Relaxed surfaces of CsCu3Ge2Co4O12 (C2/m)

Miller indices refer to the conventional cell with roughly a = 4.9 Å, b = 8.6 Å, c = 12.8 Å, beta = 91.0°. A slab's termination, or an adsorbate's site, needn't be the most stable one. Unless it was free, the lattice is the bulk crystal's, which may come from another functional.

A (001) slab (8 Co, 2 Cs, 6 Cu, 4 Ge and 24 O atoms), relaxed in r2SCAN+U:
44
Lattice="4.9281 0 0 0 8.5195 0 0 0 29.2052" pbc="T T F"
Cs 0.181 0 8.509
O 1.664 0 10.825
O 4.117 1.4 10.802
O 1.643 2.812 10.774
O 4.092 4.26 10.763
O 1.643 5.708 10.774
O 4.117 7.12 10.802
Ge 0.818 4.26 11.58
Ge 3.295 0 11.718
Co 3.286 2.845 11.739
Co 3.286 5.675 11.739
Co 0.829 1.427 11.78
Co 0.829 7.093 11.78
O 0.009 2.865 12.722
O 2.444 4.26 12.705
O 0.009 5.654 12.722
O 4.919 0 12.779
O 2.48 1.415 12.76
O 2.48 7.104 12.76
Cu 0.008 0 14.641
Cu 2.467 1.421 14.624
Cu 4.925 2.839 14.581
Cu 2.456 4.26 14.564
Cu 4.925 5.681 14.581
Cu 2.467 7.099 14.624
O 4.912 2.844 16.445
O 2.473 4.26 16.427
O 4.912 5.675 16.445
O 0.02 0 16.5
O 2.455 1.394 16.483
O 2.455 7.125 16.483
Co 1.635 2.833 17.425
Co 1.635 5.687 17.425
Co 4.106 1.415 17.466
Ge 4.098 4.26 17.487
Co 4.106 7.105 17.466
Ge 1.647 0 17.625
O 3.301 0 18.443
O 0.821 1.448 18.431
O 3.275 2.86 18.404
O 0.8 4.26 18.38
O 3.275 5.659 18.404
O 0.821 7.072 18.431
Cs 2.283 4.26 20.696

A (13-2) slab (20 Co, 5 Cs, 15 Cu, 10 Ge and 60 O atoms), relaxed in r2SCAN+U:
110
Lattice="8.5316 0 0 -0.2744 13.6794 0 0 0 26.9343" pbc="T T F"
O 0.042 1.646 8.248
O 2.818 1.652 8.238
O 5.699 1.64 8.309
O 8.239 9.544 8.645
Co 4.273 2.762 8.716
Co 7.127 2.769 8.714
Cs 3.915 6.948 8.697
O 2.548 9.547 8.729
O 5.386 9.511 8.659
Ge 1.43 2.744 8.771
O 0.046 3.982 9.003
O 2.825 3.986 8.996
O 5.693 3.997 9.029
Cu 2.549 13.625 8.957
Cu 5.44 13.624 8.985
Cu 8.256 13.615 8.967
Ge 6.807 10.402 9.238
Co 1.138 10.618 9.167
Co 3.961 10.605 9.172
O 5.449 11.845 9.515
O 8.201 11.857 9.534
O 2.558 11.877 9.581
O 4.281 2.562 10.545
O 7.121 2.558 10.543
O 1.439 2.524 10.616
Co 0.019 3.771 10.93
Co 2.857 3.776 10.933
Ge 5.701 3.917 10.875
Cs -0.024 7.589 10.902
O 1.131 10.35 11.001
O 3.993 10.349 11.004
Cu 4.285 0.795 11.149
Cu 7.108 0.787 11.145
O 6.822 10.313 11.074
Cu 1.419 0.784 11.253
O 1.442 4.967 11.327
O 4.27 4.995 11.31
O 7.133 4.981 11.308
Co 5.413 11.538 11.423
Co 8.241 11.528 11.432
Ge 2.561 11.461 11.457
O 3.974 12.749 11.842
O 1.149 12.727 11.857
O 6.831 12.749 11.867
O 0.025 3.468 12.814
O 2.854 3.464 12.812
O 5.704 3.457 12.769
Co 4.285 4.679 13.207
Co 7.128 4.689 13.202
Ge 1.44 4.783 13.18
O 2.57 11.222 13.307
O 5.404 11.233 13.311
O 8.258 11.217 13.324
Cu 5.69 1.71 13.449
Cu 0.008 1.712 13.467
Cu 2.858 1.713 13.485
Cs 4.137 8.551 13.467
O 0.015 5.885 13.61
O 2.869 5.87 13.623
O 5.703 5.881 13.627
Co 1.146 12.414 13.733
Co 3.989 12.424 13.728
Ge 6.833 12.32 13.755
O 5.42 13.639 14.122
O 8.249 13.635 14.121
O 2.569 13.646 14.165
O 1.442 4.354 15.067
O 4.299 4.354 15.092
O 7.125 4.376 15.077
Co 0.033 5.575 15.502
Co 2.86 5.565 15.511
Ge 5.713 5.642 15.477
O 1.14 12.122 15.626
O 4.004 12.108 15.625
O 6.832 12.136 15.608
Cu 7.129 2.639 15.682
Cu 1.44 2.637 15.79
Cu 4.263 2.629 15.785
O 1.451 6.79 15.86
O 4.28 6.754 15.93
O 7.142 6.753 15.933
Cs 8.298 9.514 16.033
Co 5.416 13.326 16.002
Co 8.255 13.332 16.004
Ge 2.572 13.186 16.059
O 7.109 0.899 16.318
O 1.427 0.865 16.392
O 4.267 0.862 16.389
O 0.072 5.246 17.4
O 5.715 5.226 17.353
O 2.825 5.257 17.419
Ge 1.466 6.701 17.696
Co 4.312 6.498 17.762
Co 7.135 6.485 17.768
Cu 2.834 3.479 17.949
O 2.581 13.106 17.905
O 5.448 13.117 17.938
O 8.228 13.121 17.931
Cu 0.017 3.488 17.967
Cu 5.725 3.478 17.977
Co 1.42 0.654 18.22
Co 4.275 0.662 18.219
Ge 7.118 0.68 18.163
O 5.725 7.556 18.205
Cs 4.358 10.155 18.237
O 0.034 7.559 18.289
O 2.888 7.592 18.275
O 2.849 1.784 18.625
O -0.026 1.778 18.686
O 5.73 1.772 18.696

A (100) slab (20 Co, 5 Cs, 15 Cu, 10 Ge and 60 O atoms), relaxed in r2SCAN+U:
110
Lattice="8.5195 0 0 0 12.8294 0 0 0 29.3293" pbc="T T F"
O 0 3.768 8.224
O 2.805 3.887 8.213
O 5.715 3.887 8.213
Co 1.417 2.982 9.04
Co 7.102 2.982 9.04
Ge 4.26 3.313 9.02
Cs 0 6.32 9.136
O 0 11.091 9.743
O 2.869 11.101 9.706
O 5.65 11.101 9.706
Cu 2.877 0.127 9.829
Cu 5.642 0.127 9.829
O 2.891 1.969 9.798
O 5.629 1.969 9.798
Cu 0 0.077 9.854
O 0 1.922 9.861
Co 1.427 10.182 10.506
Co 7.093 10.182 10.506
Ge 4.26 10.247 10.553
O 1.42 3.864 10.681
O 7.099 3.864 10.681
O 4.26 3.916 10.752
O 0 9.111 11.194
O 2.881 9.119 11.16
O 5.638 9.119 11.16
Ge 0 2.95 11.476
Co 2.843 2.886 11.478
Co 5.676 2.886 11.478
Cs 4.26 6.451 12.12
Cu 1.424 0.005 12.173
Cu 7.096 0.005 12.173
O 1.416 10.961 12.175
O 4.26 11.027 12.236
O 7.103 10.961 12.175
Cu 4.26 0.057 12.261
O 1.416 1.864 12.272
O 4.26 1.898 12.3
O 7.104 1.864 12.272
Ge 0 9.788 12.923
Co 2.841 9.937 12.936
Co 5.678 9.937 12.936
O 0 3.759 13.155
O 2.826 3.797 13.177
O 5.693 3.797 13.177
O 1.429 8.903 13.679
O 4.26 8.936 13.692
O 7.091 8.903 13.679
Co 1.421 2.774 13.945
Co 7.099 2.774 13.945
Ge 4.26 2.904 13.938
O 0 10.831 14.572
O 2.847 10.826 14.616
O 5.672 10.826 14.616
O 2.847 1.753 14.713
O 5.672 1.753 14.713
Cs 0 6.289 14.665
Cu 0 12.704 14.665
Cu 2.827 12.704 14.665
Cu 5.692 12.704 14.665
O 0 1.748 14.757
Ge 4.26 9.675 15.391
Co 1.421 9.805 15.384
Co 7.099 9.805 15.384
O 4.26 3.642 15.637
O 1.429 3.676 15.65
O 7.091 3.676 15.65
O 0 8.82 16.174
O 2.826 8.782 16.152
O 5.693 8.782 16.152
Co 2.841 2.642 16.393
Co 5.678 2.642 16.393
Ge 0 2.791 16.406
O 4.26 10.681 17.029
O 4.26 1.552 17.093
O 1.416 10.715 17.058
O 7.104 10.715 17.058
Cu 4.26 12.522 17.069
O 1.416 1.618 17.155
O 7.103 1.618 17.155
Cs 4.26 6.128 17.21
Cu 1.424 12.574 17.157
Cu 7.096 12.574 17.157
Ge 0 9.629 17.853
Co 2.843 9.692 17.851
Co 5.676 9.692 17.851
O 0 3.468 18.136
O 2.881 3.46 18.17
O 5.638 3.46 18.17
O 1.42 8.715 18.648
O 4.26 8.663 18.577
O 7.099 8.715 18.648
Ge 4.26 2.331 18.777
Co 1.427 2.397 18.823
Co 7.093 2.397 18.823
O 2.891 10.61 19.531
O 5.629 10.61 19.531
O 0 10.657 19.468
Cu 0 12.502 19.476
Cu 2.877 12.452 19.5
Cu 5.642 12.452 19.5
O 0 1.488 19.586
O 2.869 1.478 19.624
O 5.65 1.478 19.624
Cs 0 6.259 20.193
Ge 4.26 9.266 20.309
Co 1.417 9.597 20.289
Co 7.102 9.597 20.289
O 2.805 8.692 21.116
O 5.715 8.692 21.116
O 0 8.81 21.105

A (13-3) slab (20 Co, 5 Cs, 15 Cu, 10 Ge and 60 O atoms), relaxed in r2SCAN+U with the first 41 atoms held:
110
Lattice="8.5316 0 0 3.9954 14.7172 0 0 0 26.9566" pbc="T T F"
O 5.428 14.214 11.846
O 8.275 14.208 11.848
O 11.116 14.21 11.852
Ge 2.855 0.648 12.139
Co 5.7 0.74 12.086
Co 8.543 0.741 12.088
O 1.45 1.995 12.312
O 4.263 1.995 12.311
O 7.123 2.007 12.334
Cs 4.145 11.583 12.478
O 5.703 6.441 12.623
O 2.845 6.453 12.644
O 8.563 6.454 12.645
Ge 9.971 7.801 12.818
Co 4.283 7.707 12.869
Co 7.125 7.708 12.871
O 2.862 8.951 13.111
O 5.705 8.955 13.105
O 8.547 8.957 13.109
Cu 2.862 4.826 13.548
Cu 5.702 4.829 13.553
Cu 8.548 4.828 13.551
O 2.859 0.7 13.996
O 5.702 0.704 13.99
O 8.549 0.698 13.992
Co 1.438 1.947 14.23
Co 4.281 1.948 14.232
Ge 7.125 1.855 14.283
O 2.861 3.214 14.478
O 5.719 3.202 14.457
O 8.533 3.202 14.456
Cs 8.415 12.79 14.623
O 9.973 7.648 14.767
O 4.301 7.66 14.79
O 7.114 7.66 14.789
Co 2.864 8.915 15.015
Co 8.553 8.914 15.013
Ge 5.709 9.007 14.962
O 9.975 10.162 15.249
O 4.285 10.164 15.253
O 7.132 10.158 15.255
O 2.822 4.031 8.381
O 5.701 4.032 8.448
O 8.576 4.025 8.379
Ge 1.432 5.183 8.741
Co 4.28 5.202 8.691
Co 7.13 5.207 8.684
O 2.829 6.46 8.79
O 5.697 6.465 8.831
O 8.585 6.451 8.785
Cs 3.165 9.498 8.82
Cu 2.832 2.434 9.342
Cu 8.544 2.424 9.326
Cu 5.714 2.446 9.357
O 3.994 13.018 9.641
O 9.687 13.03 9.619
O 6.839 13.074 9.701
Co 5.432 14.187 9.989
Co 8.254 14.193 9.988
O 5.728 0.758 10.13
O 8.501 0.754 10.127
Ge 11.105 14.019 10.055
O 2.849 0.779 10.2
O 4.283 5.258 10.529
O 7.132 5.259 10.523
O 1.439 5.243 10.594
Co 2.858 6.51 10.74
Co 8.553 6.519 10.73
Ge 5.711 6.635 10.674
Cs 8.042 10.683 10.663
O 4.275 7.767 10.946
O 7.133 7.764 10.95
O 9.977 7.768 10.951
Cu 4.292 3.6 11.389
Cu 7.122 3.598 11.383
Cu 1.433 3.622 11.483
Cu 7.132 6.043 15.648
Cu 4.272 6.059 15.74
Cu 9.982 6.062 15.741
O 1.429 1.89 16.136
O 4.296 1.888 16.129
O 7.135 1.899 16.133
Co 5.71 3.134 16.371
Co 8.547 3.142 16.366
Ge 2.868 2.988 16.458
O 7.129 4.413 16.506
O 1.444 4.395 16.573
O 4.286 4.394 16.575
O 2.833 8.879 16.945
O 5.708 8.856 16.883
O 8.582 8.874 16.946
Co 4.306 10.169 17.11
Co 7.118 10.172 17.112
Ge 9.983 10.357 17.058
O 5.707 11.289 17.395
O 8.547 11.313 17.456
O 11.411 11.31 17.498
Cs 4.27 13.991 17.451
Cu 2.849 7.203 17.738
Cu 5.727 7.216 17.765
Cu 8.538 7.215 17.767
O 2.862 3.2 18.278
O 5.735 3.21 18.303
O 8.526 3.201 18.297
Co 1.436 4.451 18.412
Co 4.292 4.453 18.414
Ge 7.128 4.454 18.368
O 2.862 5.629 18.653
O 5.743 5.63 18.72
O 8.513 5.624 18.719

A (130) slab (20 Co, 5 Cs, 15 Cu, 10 Ge and 60 O atoms), relaxed in r2SCAN+U:
110
Lattice="8.5316 0 0 -0.2825 12.8263 0 0 0 29.5999" pbc="T T F"
O 2.509 8.622 8.536
O 5.342 8.59 8.461
O 8.229 8.573 8.482
Cs 1.167 6.162 9.108
Ge 6.776 9.204 9.273
Co 1.106 9.506 9.272
Co 3.935 9.488 9.263
O 0.068 1.422 9.8
O 2.845 1.447 9.783
O 5.723 1.402 9.859
O 2.519 10.585 10.045
O 5.41 10.561 9.98
O 8.151 10.554 9.977
Cu 2.541 12.43 9.963
Cu 5.428 12.408 9.997
Cu 8.236 12.399 9.965
Ge 1.458 2.313 10.627
Co 4.299 2.358 10.576
Co 7.153 2.354 10.576
O 1.089 8.686 10.935
O 3.95 8.706 10.938
O 6.777 8.629 11.017
O 0.075 3.448 11.187
O 5.727 3.429 11.249
O 2.85 3.456 11.198
Ge 2.517 9.614 11.704
Co 5.373 9.709 11.697
Co 8.198 9.69 11.694
Cs 4.734 6.198 12.095
O 1.462 1.576 12.324
O 4.3 1.622 12.263
O 7.154 1.622 12.264
Cu 3.993 12.581 12.312
Cu 6.828 12.578 12.305
Cu 1.133 12.547 12.408
O 1.109 10.71 12.465
O 3.933 10.732 12.464
O 6.792 10.728 12.486
Co 0.047 2.68 12.994
Co 2.882 2.678 12.997
Ge 5.734 2.788 12.994
O 2.531 8.833 13.398
O 5.364 8.839 13.409
O 8.219 8.849 13.403
O 1.462 3.699 13.737
O 4.306 3.702 13.723
O 7.155 3.714 13.718
Co 1.11 9.849 14.159
Ge 6.789 9.753 14.157
Co 3.948 9.852 14.158
O 0.051 1.811 14.689
O 2.882 1.81 14.692
O 5.734 1.803 14.659
Cs -0.133 6.351 14.8
Cu -0.274 12.764 14.8
Cu 2.574 12.766 14.808
Cu 5.409 12.761 14.791
O 2.531 10.898 14.941
O 5.383 10.891 14.908
O 8.214 10.89 14.911
Co 4.317 2.849 15.442
Ge 1.476 2.948 15.443
Co 7.156 2.852 15.441
O 1.11 8.987 15.882
O 3.959 9 15.877
O 6.803 9.003 15.863
O 0.046 3.852 16.197
O 2.901 3.862 16.191
O 5.735 3.868 16.202
Ge 2.531 9.914 16.606
Co 5.384 10.023 16.603
Co 8.219 10.021 16.606
O 1.473 1.973 17.114
O 4.332 1.969 17.136
O 7.156 1.992 17.135
Cu 7.132 0.154 17.192
Cu 1.437 0.124 17.295
Cu 4.273 0.121 17.288
O 1.111 11.079 17.336
O 3.966 11.08 17.337
O 6.803 11.126 17.276
Cs 3.531 6.503 17.505
Co 0.068 3.011 17.906
Co 2.893 2.993 17.903
Ge 5.748 3.088 17.896
O 5.415 9.246 18.402
O 2.538 9.272 18.351
O 8.19 9.253 18.413
O 1.488 4.072 18.583
O 4.316 3.995 18.662
O 7.177 4.015 18.665
Co 1.112 10.347 19.024
Co 3.966 10.343 19.023
Ge 6.808 10.388 18.973
Cu 0.029 0.302 19.635
Cu 2.837 0.294 19.603
Cu 5.725 0.271 19.636
O 0.114 2.147 19.623
O 2.855 2.14 19.62
O 5.746 2.117 19.555
O 2.543 11.299 19.741
O 5.421 11.254 19.817
O 8.197 11.28 19.8
Co 4.331 3.213 20.337
Co 7.159 3.195 20.328
Ge 1.49 3.497 20.327
Cs 7.099 6.54 20.492
O 0.036 4.128 21.117
O 2.923 4.111 21.139
O 5.756 4.079 21.064

A (13-1) slab (20 Co, 5 Cs, 15 Cu, 10 Ge and 60 O atoms), relaxed in r2SCAN+U with the first 40 atoms held:
110
Lattice="8.5316 0 0 3.9874 13.0294 0 0 0 28.2213" pbc="T T F"
Co 4.275 3.811 12.127
Co 7.117 3.811 12.129
Ge 1.431 3.916 12.11
O 3.98 12.064 12.143
O 9.699 12.064 12.144
O 6.84 12.069 12.168
O 2.854 4.906 12.765
O 5.697 4.912 12.761
O 8.539 4.913 12.765
Cs 4.137 7.599 13.034
O 5.42 10.293 13.303
O 8.266 10.286 13.302
O 11.108 10.287 13.307
O 1.433 3.13 13.9
O 4.293 3.135 13.925
O 7.106 3.135 13.924
Co 3.999 11.388 13.941
Co 9.688 11.388 13.939
Ge 6.842 11.283 13.958
Cu 1.433 1.302 14.247
Cu 4.278 1.302 14.245
Cu 7.123 1.301 14.242
Co 8.545 4.245 14.549
Ge 5.701 4.35 14.532
Co 2.856 4.245 14.551
O 5.437 12.498 14.566
O 8.25 12.498 14.564
O 11.11 12.503 14.59
O 4.277 5.347 15.187
O 7.123 5.34 15.187
O 9.967 5.346 15.183
Cs 8.407 8.033 15.456
O 4.005 10.72 15.724
O 6.846 10.721 15.729
O 9.69 10.727 15.724
O 2.845 3.569 16.346
O 5.703 3.564 16.322
O 8.563 3.569 16.347
Co 5.426 11.821 16.361
Co 8.269 11.822 16.363
Cs 3.905 7.036 8.395
O 5.405 9.456 8.437
O 8.257 9.429 8.472
O 11.1 9.477 8.507
O 1.43 2.209 9.142
O 4.305 2.225 9.079
O 7.084 2.231 9.072
Co 9.681 10.433 9.135
Co 3.98 10.451 9.134
Ge 6.832 10.221 9.172
Cu 1.455 0.413 9.495
Cu 4.268 0.403 9.465
Cu 7.096 0.416 9.471
O 5.463 11.598 9.689
O 8.21 11.594 9.69
Co 2.854 3.233 9.752
Ge 5.695 3.197 9.805
Co 8.534 3.235 9.75
O 11.1 11.611 9.757
O 4.307 4.395 10.239
O 7.083 4.388 10.247
O 1.429 4.389 10.3
Cs 8.349 7.171 10.692
O 4.004 9.852 10.883
O 9.675 9.857 10.892
O 6.832 9.809 10.959
O 2.853 2.693 11.508
O 8.541 2.693 11.507
Ge 11.104 10.873 11.543
Co 5.423 10.951 11.518
Co 8.253 10.95 11.521
O 5.695 2.658 11.568
Cu 2.85 0.849 11.793
Cu 8.55 0.852 11.798
Cu 5.692 0.842 11.897
Ge 11.12 11.672 16.385
Cu 2.866 1.766 16.636
Cu 5.71 1.758 16.729
Cu 8.534 1.757 16.725
O 6.849 12.971 16.916
Co 4.295 4.682 16.992
Co 7.118 4.677 16.991
Ge 9.975 4.767 16.98
O 4.002 12.939 16.967
O 9.696 12.937 16.965
O 2.873 5.76 17.641
O 5.708 5.802 17.555
O 8.543 5.764 17.622
O 5.447 11.244 18.208
O 8.25 11.241 18.204
O 11.113 11.247 18.177
O 1.439 3.968 18.72
Co 4.013 12.392 18.727
Ge 6.849 12.395 18.686
Co 9.684 12.392 18.724
O 4.34 3.996 18.776
O 7.09 4.007 18.777
Cu 1.463 2.149 19.027
Cu 4.287 2.171 19.016
Cu 7.108 2.175 18.991
O 7.126 0.384 19.345
Ge 5.724 5.432 19.35
O 1.475 0.343 19.42
O 4.246 0.354 19.403
Co 2.856 5.108 19.383
Co 8.559 5.147 19.38
Cs 2.812 8.499 19.556
O 9.987 6.049 20.046
O 4.268 6.09 20.102
O 7.156 6.104 20.11

A (20-1) slab (20 Co, 5 Cs, 15 Cu, 10 Ge and 60 O atoms), relaxed in r2SCAN+U with the first 59 atoms held:
110
Lattice="8.5195 0 0 -4.2597 13.0022 0 0 0 30.6033" pbc="T T F"
O 0 2.649 12.582
O 2.854 2.644 12.556
O 5.665 2.644 12.556
O -2.837 9.914 12.691
O 0 9.921 12.689
O 2.837 9.914 12.691
Cu 0 0.81 12.871
Cu 2.837 0.81 12.871
Cu 5.683 0.81 12.871
O -1.422 4.708 13.051
O 1.422 4.708 13.051
O 4.26 4.702 13.054
O -1.406 11.979 13.187
O 1.406 11.979 13.187
O 4.26 11.974 13.16
Co 2.839 3.885 14.023
Co 5.681 3.885 14.023
Ge 0 3.99 14.006
Cs 4.26 7.514 14.086
Ge 0 11.038 14.166
Co -2.839 11.143 14.15
Co 2.839 11.143 14.15
O 1.406 3.049 14.986
O 7.114 3.049 14.986
O 4.26 3.054 15.013
O -1.422 10.32 15.122
O 1.422 10.32 15.122
O 4.26 10.326 15.119
Cu 1.423 1.216 15.302
Cu 4.26 1.216 15.302
Cu 7.097 1.216 15.302
O 0 5.107 15.484
O 2.837 5.114 15.481
O 5.682 5.114 15.481
O -2.854 12.384 15.617
O 0 12.379 15.59
O 2.854 12.384 15.617
Ge 4.26 4.395 16.437
Co 1.421 4.29 16.453
Co 7.098 4.29 16.453
Cs 0 7.919 16.517
Ge 4.26 11.443 16.597
Co -1.421 11.548 16.581
Co 1.421 11.548 16.581
O 0 3.459 17.443
O 2.854 3.455 17.417
O 5.665 3.455 17.417
O 0 10.731 17.549
O -2.837 10.725 17.552
O 2.837 10.725 17.552
Cu 0 1.621 17.732
Cu 2.837 1.621 17.732
Cu 5.683 1.621 17.732
O -1.422 5.519 17.912
O 1.422 5.519 17.912
O 4.26 5.512 17.915
O -1.406 12.789 18.048
O 1.406 12.789 18.048
O 4.26 12.784 18.021
O 4.26 3.471 8.181
O 1.454 3.655 8.171
O 7.065 3.655 8.171
Cs 4.26 6.074 8.199
Ge 0 3.293 9.101
Co 2.839 2.956 9.193
Co 5.681 2.956 9.193
O 4.26 2.136 10.234
O 1.364 2.161 10.159
O 7.155 2.161 10.159
Cu 1.375 0.338 10.536
Cu 7.145 0.338 10.536
Cu 4.26 0.316 10.565
O 2.841 4.223 10.567
O 5.678 4.223 10.567
O 0 4.301 10.638
O -2.875 11.469 10.739
O 2.875 11.469 10.739
O 0 11.505 10.773
Co 1.415 3.449 11.58
Co 7.104 3.449 11.58
Ge 4.26 3.533 11.571
Co -1.42 10.796 11.742
Co 1.42 10.796 11.742
Cs 0 7.013 11.777
Ge 4.26 10.819 11.765
Ge 0 4.612 18.849
Co 2.841 4.623 18.85
Co 5.679 4.623 18.85
Co -2.842 11.996 19.029
Co 2.842 11.996 19.029
Ge 0 11.866 19.054
Cs 4.26 8.467 19.292
O 1.394 3.947 19.844
O 4.26 3.89 19.793
O 7.125 3.947 19.844
Cu 4.26 2.073 20.04
O -1.44 11.195 20.007
O 1.44 11.195 20.007
O 4.26 11.17 19.976
Cu 1.388 2.079 20.079
Cu 7.132 2.079 20.079
O 4.26 0.256 20.383
O 1.386 0.271 20.454
O 7.133 0.271 20.454
Co -1.409 12.399 21.423
Co 1.409 12.399 21.423
Ge 4.26 12.139 21.543
O -2.804 11.774 22.444
O 0 11.82 22.361
O 2.804 11.774 22.444

A (131) slab (20 Co, 5 Cs, 15 Cu, 10 Ge and 60 O atoms), relaxed in r2SCAN+U with the first 59 atoms held:
110
Lattice="8.5316 0 0 3.9793 13.0908 0 0 0 30.7671" pbc="T T F"
O 5.421 10.776 12.593
O 8.234 10.776 12.591
O 11.094 10.771 12.617
O 2.846 3.403 12.932
O 5.689 3.41 12.93
O 8.53 3.409 12.935
O 3.989 8.695 13.011
O 6.83 8.695 13.015
O 9.673 8.702 13.014
Cu 5.404 12.597 12.975
Cu 8.249 12.598 12.973
Cu 11.094 12.598 12.97
O 1.425 1.333 13.329
O 4.285 1.328 13.354
O 7.098 1.329 13.353
Ge 11.096 9.379 13.989
Co 5.41 9.483 14.01
Co 8.252 9.483 14.012
Cs 4.129 5.806 14.178
Co 2.848 2.128 14.347
Co 8.536 2.129 14.345
Ge 5.693 2.233 14.368
O 3.972 10.283 15.002
O 6.832 10.278 15.028
O 9.691 10.283 15.003
O 1.427 2.917 15.341
O 4.269 2.916 15.345
O 7.115 2.91 15.343
O 2.568 8.201 15.426
O 5.412 8.209 15.424
O 8.258 8.202 15.422
Cu 3.987 12.105 15.384
Cu 6.833 12.105 15.381
Cu 9.674 12.104 15.386
O 5.695 0.84 15.74
O 2.836 0.835 15.764
O 8.555 0.835 15.765
Ge 6.834 8.886 16.399
Co 3.991 8.99 16.422
Co 9.679 8.99 16.42
Cs 8.398 5.313 16.589
Co 4.275 1.636 16.755
Co 7.117 1.635 16.757
Ge 1.431 1.74 16.778
O 5.429 9.79 17.414
O 8.242 9.79 17.413
O 11.102 9.785 17.438
O 2.854 2.417 17.753
O 5.697 2.424 17.752
O 8.539 2.423 17.756
O 3.997 7.709 17.832
O 6.838 7.708 17.837
O 9.682 7.716 17.835
Cu 5.412 11.611 17.797
Cu 8.257 11.612 17.794
Cu 11.103 11.612 17.792
O 1.433 0.347 18.15
O 4.293 0.342 18.176
O 7.106 0.342 18.175
Cs 5.539 7.734 7.417
O 3.997 9.927 8.17
O 9.655 9.923 8.16
O 6.818 9.97 8.223
Ge 11.08 10.252 9.145
Co 8.249 10.519 9.212
Co 5.412 10.559 9.224
O 3.925 11.342 10.204
O 9.711 11.327 10.207
O 6.83 11.349 10.266
O 8.248 9.248 10.578
O 11.09 9.18 10.625
O 5.401 9.265 10.557
Cu 5.71 0.029 10.686
Cu 2.825 0.076 10.661
Cu 8.526 0.055 10.658
O 2.816 1.931 10.932
O 8.562 1.919 10.938
O 5.69 1.843 10.994
Ge 6.821 9.928 11.578
Co 3.975 9.996 11.59
Co 9.678 10.002 11.592
Ge 1.424 2.536 11.985
Co 4.269 2.549 11.968
Co 7.108 2.547 11.968
Cs 8.374 6.401 11.983
Co 5.415 8.558 18.796
Co 8.257 8.566 18.801
Ge 11.112 8.558 18.789
Co 2.843 1.117 19.18
Co 8.547 1.116 19.183
Ge 5.702 1.229 19.201
O 3.969 9.2 19.821
O 9.716 9.183 19.825
O 6.837 9.271 19.766
O 1.432 1.921 20.146
Cu 9.711 11.035 20.105
Cu 3.987 11.061 20.103
Cu 6.804 11.079 20.083
O 4.268 1.842 20.214
O 7.128 1.845 20.209
O 9.68 12.846 20.482
O 4.032 12.857 20.541
O 6.777 12.861 20.563
Co 4.29 0.543 21.544
Co 7.123 0.56 21.551
Ge 1.436 0.874 21.641
O 5.697 1.115 22.536
O 8.529 1.142 22.61
O 2.894 1.214 22.585
Cs 4.551 3.606 22.758
